Relaxed surfaces of TiYGe (P4/nmm)

Miller indices refer to the conventional cell with roughly a = 4.0 Å, c = 7.6 Å. A slab's termination, or an adsorbate's site, needn't be the most stable one. Unless it was free, the lattice is the bulk crystal's, which may come from another functional.

A (001) slab (4 Ge, 4 Ti and 4 Y atoms), relaxed in PBEsol:
12
Lattice="4.0109 0 0 0 4.0109 0 0 0 28.1044" pbc="T T F"
Y 3.008 3.008 7.689
Ge 1.003 1.003 8.409
Ti 3.008 1.003 10.251
Ti 1.003 3.008 10.251
Ge 3.008 3.008 12.107
Y 1.003 1.003 12.873
Y 3.008 3.008 15.231
Ge 1.003 1.003 15.997
Ti 3.008 1.003 17.853
Ti 1.003 3.008 17.853
Ge 3.008 3.008 19.695
Y 1.003 1.003 20.416
